Relaxed structures: MoRe on amorphous SiO2

The learned potential PET-MAD made the oxide and the electrode by melting and quenching. DFT then relaxed the atoms toward forces of 0.1 eV/Å.

A periodic stack of oxide and electrode (Mo40O68Re40Si34), relaxed in r2SCAN:
182
Lattice="10.5 0 0 0 10.5 0 0 0 25.0315" pbc="T T T"
Si 6.249 5.3 0.363
Si 3.744 0.536 0.486
Si 3.453 6.425 0.567
O 5.081 10.085 0.594
O 8.756 3.147 0.66
O 2.461 10.088 0.729
O 7.711 10.344 0.824
O 4.992 6.131 0.861
O 2.62 5.09 1.006
Si 10.427 7.632 0.969
O 8.797 7.694 1.03
O 0.289 6.076 1.175
O 3.702 1.779 1.509
O 0.611 3.409 1.56
O 7.331 5.39 1.584
O 3.022 7.618 1.553
Si 1.208 4.911 1.805
Si 2.279 9 1.905
Si 9.65 2.824 2.002
O 0.697 8.609 2.041
Si 7.944 6.796 2.088
O 9.584 1.182 2.213
Si 8.086 0.522 2.252
O 7.188 1.842 2.48
O 5.29 3.657 2.62
O 6.734 7.676 2.732
Si 4.072 2.553 2.859
O 3.071 9.735 3.128
O 9.057 6.525 3.214
O 9.169 3.572 3.359
O 1.238 5.068 3.423
Si 6.275 2.668 3.493
O 7.721 9.991 3.454
O 2.86 3.163 3.648
O 5.027 1.669 3.896
Si 6.859 8.711 3.966
Si 1.797 4.014 4.546
O 5.327 9.025 4.506
Si 3.648 9.292 4.583
O 7.029 3.358 4.746
Si 9.176 6.802 4.779
O 2.633 8.074 4.949
Si 8.717 3.625 4.974
O 7.912 7.921 5.043
O 0.844 2.81 5.105
O 0.092 7.387 5.186
O 8.835 5.319 5.398
O 2.368 4.926 5.745
O 3.511 10.494 5.673
Mo 1.728 1.147 5.958
Si 1.268 8.312 5.991
Mo 5.883 9.998 6.823
Mo 3.899 5.971 6.905
Mo 9.648 2.499 7.006
Mo 6.612 2.897 7.017
Mo 7.784 8.729 7.053
Mo 0.366 10.202 7.431
Re 8.723 5.055 7.593
Re 1.774 4.813 7.797
Re 8.239 0.609 7.939
Mo 3.178 10.216 7.877
Re 1.618 2.241 8.117
Re 2.416 7.803 8.105
Mo 6.087 4.971 8.233
Mo 5.318 7.909 8.21
Re 4.055 3.097 8.302
Mo 10.375 7.274 8.288
Mo 5.693 1.167 8.854
Re 7.826 6.924 8.965
Re 7.867 2.928 9.217
Mo 10.286 4.349 9.368
Re 3.738 5.695 9.37
Re 9.211 9.334 9.406
Mo 10.422 1.408 9.876
Re 2.946 1.009 10.067
Re 1.338 6.366 10.096
Re 1.315 9.469 10.13
Mo 3.824 8.681 10.295
Re 5.306 3.538 10.406
Mo 6.814 8.886 10.444
Mo 2.191 3.665 10.599
Re 5.762 6.485 10.747
Re 7.859 0.93 10.805
Re 7.769 4.94 10.907
Mo 9.484 6.946 11.111
Re 5.296 0.394 11.296
Re 9.579 3.195 11.662
Re 3.368 6.116 11.929
Mo 9.602 9.552 12.018
Re 1.2 1.629 12.225
Mo 4.043 2.385 12.339
Re 1.661 7.948 12.326
Re 0.669 5.162 12.44
Re 2.917 10.28 12.525
Mo 4.816 8.253 12.628
Mo 6.773 2.288 12.847
Re 5.742 4.844 12.768
Mo 7.535 7.331 12.963
Mo 7.036 10.039 13.102
Mo 9.176 1.392 13.422
Re 2.817 4.18 13.454
Mo 8.441 4.667 13.543
Re 10.035 7.299 13.709
Re 0.74 9.957 14.125
Re 4.783 0.333 14.241
Re 0.341 3.462 14.459
Re 2.363 1.678 14.622
Re 4.336 6.073 14.641
Re 3.05 8.64 14.697
Mo 5.067 3.193 14.799
Re 1.672 6.22 14.776
Mo 6.019 8.195 14.958
Re 8.725 9.433 14.961
Mo 6.95 1.033 15.576
Mo 6.652 5.215 15.578
Re 10.125 1.201 15.725
Mo 8.325 3.178 15.694
Mo 8.272 7.074 15.807
Re 0.528 8.212 15.928
Re 2.627 4.106 16.057
Mo 10.203 5.331 16.053
Mo 2.183 10.306 16.44
Re 4.91 9.774 16.637
Mo 4.165 1.781 16.674
Re 3.962 7.359 16.763
Mo 1.294 2.384 17.143
Mo 7.35 9.576 17.224
Mo 4.842 4.813 17.251
Mo 6.309 2.908 17.452
Mo 6.229 7.343 17.702
O 7.454 0.013 19.096
O 9.035 2.003 19.49
O 1.325 2.175 19.522
O 6.553 2.542 19.759
Si 6.778 8.794 19.751
O 4.026 2.677 19.9
O 6.335 7.083 19.88
Si 7.651 1.317 19.994
O 1.095 5.848 20.249
Si 10.355 2.247 20.337
Si 2.639 2.263 20.583
O 5.343 4.833 20.59
Si 5.346 3.227 20.667
O 5.718 9.569 20.848
O 10.218 3.7 21.042
O 7.937 8.795 21.02
Si 6.117 6.145 21.174
O 2.925 0.915 21.407
O 10.483 1.062 21.393
Si 1.015 4.611 21.358
O 2.925 7.29 21.44
O 2.22 3.528 21.517
Si 1.381 6.892 21.498
O 7.53 0.864 21.553
O 7.517 5.603 21.788
O 0.51 8.197 21.852
Si 6.992 9.828 21.877
O 5.375 2.794 22.227
O 5.3 7.006 22.288
O 1.095 5.668 22.598
Si 3.866 7.646 22.702
Si 2.936 0.179 22.855
O 3.704 9.255 22.891
Si 10.465 0.729 22.965
O 8.899 7.373 23.108
O 7.756 3.04 23.193
Si 8.236 5.937 23.211
Si 10.077 8.429 23.173
O 9.485 9.956 23.211
O 1.395 0.098 23.31
O 6.699 9.606 23.456
Si 6.224 2.818 23.615
O 10.143 2.114 23.743
O 9.337 4.836 23.72
O 3.626 1.103 23.995
O 3.338 6.906 24.049
Si 9.061 3.278 24.111
O 7.025 6.107 24.244
O 6.221 1.458 24.422
O 0.403 8.137 24.536
O 5.752 3.927 24.695
Si 6.461 10.438 24.833

A periodic stack of oxide and electrode (Mo40O68Re40Si34), relaxed in r2SCAN:
182
Lattice="10.5 0 0 0 10.5 0 0 0 27.2865" pbc="T T T"
O 6.687 7.964 0.134
O 5.035 5.808 0.327
Si 3.085 8.907 0.475
Si 4.791 4.303 0.869
O 8.965 4.354 0.895
O 6.271 3.664 1.037
Si 10.408 5.104 1.031
Si 5.598 7.163 1.009
O 6.687 0.017 1.071
O 4.343 8.16 1.165
O 1.091 4.134 1.527
O 2.523 9.869 1.628
Si 7.748 3.652 1.717
O 8.159 2.108 1.912
O 2.481 2.02 1.975
O 10.198 6.323 2.083
O 3.798 4.336 2.164
Si 7.587 0.638 2.274
Si 2.351 3.578 2.356
O 6.368 6.733 2.372
O 8.807 10.091 2.442
Si 2.263 0.574 2.653
O 0.729 0.407 3.087
O 7.545 4.443 3.131
Si 10.009 9.966 3.517
O 6.742 0.815 3.637
Si 7.108 5.939 3.574
Si 10.045 6.848 3.605
O 10.424 8.415 3.677
O 3.237 0.564 3.938
O 1.981 3.818 3.907
O 8.479 6.666 4.07
O 4.491 8.102 4.271
O 0.611 6.049 4.538
O 5.959 5.865 4.746
O 9.473 0.07 4.89
Si 1.797 5.017 4.965
O 3.238 5.8 5.057
Si 4.579 6.654 5.06
Si 6.481 0.804 5.234
Si 3.546 0.971 5.48
O 5.074 1.58 5.537
O 6.217 9.726 5.63
Si 4.797 8.967 5.65
O 7.723 1.415 6.089
O 2.441 1.908 6.127
Si 9.332 1.046 6.16
O 10.32 2.331 6.202
O 3.66 9.976 6.179
O 1.424 4.367 6.385
O 4.772 7.519 6.508
Si 1.274 2.784 6.973
O 9.796 0.117 7.4
Mo 0.334 6.686 8.202
Mo 7.674 6.393 8.284
Mo 9.712 8.795 8.361
Mo 4.017 7.598 8.586
Mo 0.043 0.942 9.181
Mo 9.851 3.864 9.311
Re 1.878 2.764 9.413
Mo 4.509 4.812 9.643
Mo 6.285 2.138 9.678
Mo 1.376 8.394 9.791
Mo 7.827 9.607 9.819
Re 7.277 4.516 9.989
Mo 6.144 7.412 9.967
Re 9.087 6.824 10.137
Mo 4.014 9.603 10.221
Mo 0.957 5.528 10.444
Mo 8.714 1.885 10.703
Re 3.337 6.881 10.786
Re 1.965 0.592 10.888
Re 4.099 2.086 10.996
Re 9.971 9.53 11.155
Re 6.128 10.433 11.395
Re 0.465 2.962 11.497
Re 2.993 4.268 11.529
Mo 5.69 5.502 11.851
Re 8.873 4.83 11.958
Re 6.652 2.638 12.22
Re 0.39 7.217 12.298
Mo 7.881 8.039 12.254
Re 5.05 8.184 12.367
Mo 2.241 8.991 12.505
Re 8.169 0.395 12.855
Re 0.334 0.762 13.031
Mo 4.498 0.576 13.24
Re 2.437 2.246 13.222
Mo 3.163 6.299 13.345
Mo 0.656 4.724 13.382
Re 4.686 3.792 13.538
Re 9.155 2.713 13.667
Re 10.057 8.993 13.966
Mo 7.414 4.489 14.168
Re 8.974 6.58 14.17
Mo 6.098 6.67 14.422
Mo 6.656 9.525 14.384
Re 3.887 8.546 14.531
Re 6.431 1.747 14.779
Re 2.14 10.477 14.896
Re 1.23 7.225 15.118
Mo 2.282 4.347 15.244
Re 9.01 0.573 15.413
Re 0.682 2.229 15.361
Re 3.815 2.277 15.479
Mo 10.095 5.019 15.873
Re 3.928 6.193 15.92
Re 5.599 4.183 16.066
Mo 8.38 8.357 16.095
Re 4.568 10.493 16.107
Mo 8.171 2.882 16.501
Re 0.456 9.573 16.534
Re 5.695 8.13 16.616
Mo 7.537 5.954 16.773
Re 2.803 8.417 16.997
Mo 7.013 0.125 17.113
Re 2.419 1.15 17.443
Re 1.076 3.573 17.603
Re 1.829 6.03 17.58
Re 3.626 3.901 17.704
Mo 10.27 7.384 17.809
Mo 10.23 1.477 17.862
Mo 5.296 1.92 17.911
Re 6.352 4.337 18.44
Mo 9.341 4.785 18.398
Mo 4.888 6.573 18.406
Mo 9.158 9.917 18.458
Re 4.603 9.586 18.581
Mo 7.211 7.995 18.759
Mo 8.084 2.487 18.966
Mo 1.575 9.987 18.996
O 9.017 6.837 19.511
Mo 2.805 7.79 19.465
Mo 6.642 0.04 19.57
Si 9.975 9.821 20.761
O 1.075 0.295 21.03
O 0.376 2.946 21.047
Si 9.461 6.982 21.077
O 10.274 5.606 21.367
O 10.363 8.295 21.395
Si 1.176 1.732 21.818
O 9.076 0.015 21.967
Si 10.298 4.134 22.008
O 8.114 7.05 21.975
O 2.538 2.507 22.336
O 8.837 3.649 22.439
O 3.197 7.723 22.589
O 5.954 8.314 22.821
O 6.38 3.29 23.07
O 3.157 5.111 23.148
O 0.392 1.437 23.222
O 0.748 4.214 23.314
Si 7.185 7.332 23.252
Si 9.546 0.573 23.403
Si 2.29 3.742 23.396
Si 4.468 8.392 23.443
Si 7.919 2.987 23.575
O 6.485 5.968 23.739
Si 2.998 6.581 23.814
O 8.337 1.494 23.964
O 4.175 9.885 23.97
Si 6.316 4.466 24.234
O 9.889 9.891 24.41
O 8.035 7.993 24.456
O 4.26 7.256 24.64
O 1.721 6.637 24.796
O 2.597 3.245 24.897
O 7.747 3.96 24.898
O 5.013 4.229 25.113
Si 9.123 8.823 25.322
O 4.533 1.565 25.373
Si 4.51 10.465 25.45
Si 4.017 3.058 25.621
O 10.238 7.888 25.949
O 5.975 9.968 25.873
Si 1.03 7.003 26.224
O 8.437 9.636 26.537
O 3.457 9.876 26.517
O 0.456 5.663 26.911
Si 6.935 9.533 27.087
O 3.908 3.367 27.185
O 2.039 7.788 27.227

A periodic stack of oxide and electrode (Mo40O68Re40Si34), relaxed in r2SCAN:
182
Lattice="10.5 0 0 0 10.5 0 0 0 27.7646" pbc="T T T"
Si 4.246 0.722 0.001
O 6.238 8.505 0.174
O 5.579 1.612 0.339
Si 10.095 7.485 1.025
O 8.603 8.115 1.107
O 3.829 0.108 1.429
Si 7.224 8.911 1.41
O 7.22 0.057 1.591
O 0.545 8.648 1.589
Si 6.312 1.388 1.777
O 10.477 6.15 1.895
O 1.647 0.259 2.469
O 6.956 2.753 2.454
O 2.603 5.912 2.561
O 4.642 4.139 2.794
Si 0.602 9.638 2.843
Si 3.221 0.587 2.896
O 6.79 8.425 2.866
O 5.11 1.49 2.996
Si 1.05 5.571 2.985
O 0.959 3.958 3.143
O 5.114 6.618 3.34
O 9.646 10.257 3.288
Si 3.96 5.502 3.369
Si 5.638 3.049 3.462
O 2.743 2.03 3.575
Si 6.335 7.424 4.023
O 3.729 10.013 4.043
Si 1.384 2.741 4.141
O 1.129 8.887 4.176
O 0.002 1.921 4.429
O 0.706 6.202 4.439
O 7.58 6.483 4.554
Si 9.518 0.645 4.655
O 3.521 5.311 4.903
O 7.94 0.93 4.973
O 5.847 3.404 5.01
O 5.861 8.286 5.293
O 1.908 3.277 5.584
O 5.141 0.814 5.696
Si 1.038 9.355 5.721
Si 3.908 10.202 5.657
O 10.192 10.289 5.906
Si 0.618 6.4 6.037
Si 6.729 0.888 6.1
Si 2.851 4.478 6.109
Si 7.975 6.234 6.126
O 2.312 10.308 6.105
O 9.573 5.968 6.443
O 0.873 7.943 6.501
O 7.046 4.995 6.644
Si 5.933 3.731 6.739
O 1.773 5.517 6.783
O 6.893 2.286 6.949
O 4.177 3.936 6.942
O 7.603 7.59 6.94
Si 6.084 8.6 6.932
O 4.404 9.203 6.883
O 6.977 10.067 7.015
Mo 0.056 0.74 8.727
Mo 7.996 2.29 8.893
Mo 4.031 8.662 9.015
Mo 7.003 7.583 9.073
Mo 6.934 4.703 9.181
Mo 8.072 10.413 9.215
Mo 4.477 3.666 9.28
Mo 9.34 5.941 9.294
Mo 10.414 3.662 9.619
Mo 2.006 2.22 9.949
Mo 3.951 0.636 10.147
Re 2.233 4.8 10.063
Mo 1.981 7.346 10.079
Re 1.478 9.789 10.149
Re 4.83 6.539 10.163
Re 6.056 2.129 10.473
Mo 6.1 9.183 10.71
Mo 9.498 8.878 10.896
Re 10.197 1.269 11.095
Mo 8.448 3.754 11.249
Re 7.725 6.687 11.314
Mo 10.463 5.926 11.491
Re 5.737 4.66 11.59
Mo 7.881 0.78 11.768
Mo 3.674 8.636 11.912
Mo 3.703 3.076 12.14
Re 3.116 5.71 12.237
Mo 2.061 0.655 12.286
Re 0.975 3.48 12.329
Mo 4.999 0.428 12.549
Re 1.149 8.324 12.541
Re 5.529 7.072 12.849
Re 7.331 8.989 13.04
Re 6.401 2.777 13.215
Mo 7.963 5.146 13.427
Re 9.331 2.535 13.474
Re 9.289 7.504 13.473
Re 9.964 10.289 13.565
Re 0.731 5.725 13.964
Re 7.296 0.727 14.319
Re 5.189 4.822 14.297
Mo 3.148 7.146 14.339
Re 2.573 9.891 14.427
Re 1.234 1.814 14.521
Re 3.978 1.782 14.531
Re 2.674 4.19 14.659
Mo 5.152 9.359 14.659
Re 6.851 6.982 15.103
Mo 0.676 8.14 15.256
Re 7.899 3.556 15.545
Re 9.225 6.215 15.848
Re 9.309 1.34 15.91
Re 0.125 3.727 15.89
Mo 8.621 9.16 15.884
Re 5.179 2.969 16.421
Re 0.966 0.029 16.492
Re 1.637 5.824 16.542
Re 4.297 6.066 16.491
Re 6.536 0.621 16.652
Re 3.817 0.186 16.796
Re 2.916 8.318 16.784
Re 2.384 2.445 16.928
Re 5.723 8.374 16.968
Mo 6.673 5.221 17.306
Re 9.164 4.574 17.835
Mo 8.097 7.657 17.864
Mo 0.161 7.981 17.901
Re 7.693 2.455 18.004
Re 10.332 2.082 18.114
Mo 3.836 4.438 18.323
Mo 9.099 10.268 18.327
Mo 1.161 4.62 18.57
Mo 1.892 0.274 18.798
Mo 4.754 1.745 18.75
Mo 5.42 6.879 18.932
Mo 2.665 6.965 18.884
Mo 6.428 10.098 18.985
Mo 4.256 9.196 19.165
Mo 6.01 3.828 19.405
Mo 2.229 2.537 19.61
Si 0.777 8.5 20.342
O 8.093 9.763 20.318
O 1.239 10.121 20.911
O 7.49 7.33 21.182
O 2.216 7.811 21.173
O 10.029 8.241 21.422
Si 8.46 8.671 21.452
O 4.896 7.629 21.79
O 5.951 5.193 21.896
O 3.348 5.591 21.95
O 1.926 1.862 22.118
Si 6.295 6.808 22.122
Si 3.327 7.2 22.167
Si 1.375 0.309 22.36
O 4.123 3.235 22.635
Si 4.551 4.782 22.671
O 8.093 9.089 23.012
Si 2.681 2.808 23.248
O 0.068 0.22 23.373
O 2.301 10.017 23.481
O 1.788 4.105 23.683
O 6.703 7.023 23.666
O 3.171 7.411 23.781
O 4.707 5.337 24.196
Si 7.588 8.229 24.299
O 2.967 1.994 24.601
Si 1.022 10.013 24.555
Si 3.845 6.501 24.969
O 0.248 5.782 25.093
O 8.791 7.559 25.14
O 0.672 8.537 25.093
Si 1.481 4.722 25.181
O 6.648 9.042 25.346
Si 10.294 7.263 25.632
O 2.707 5.639 25.748
O 1.161 0.576 25.788
Si 2.085 1.916 25.965
O 4.662 7.44 26.009
O 1.301 3.359 26.094
Si 5.526 8.746 26.495
O 4.561 10.044 26.686
O 3.084 1.695 27.201
O 10.401 7.196 27.235
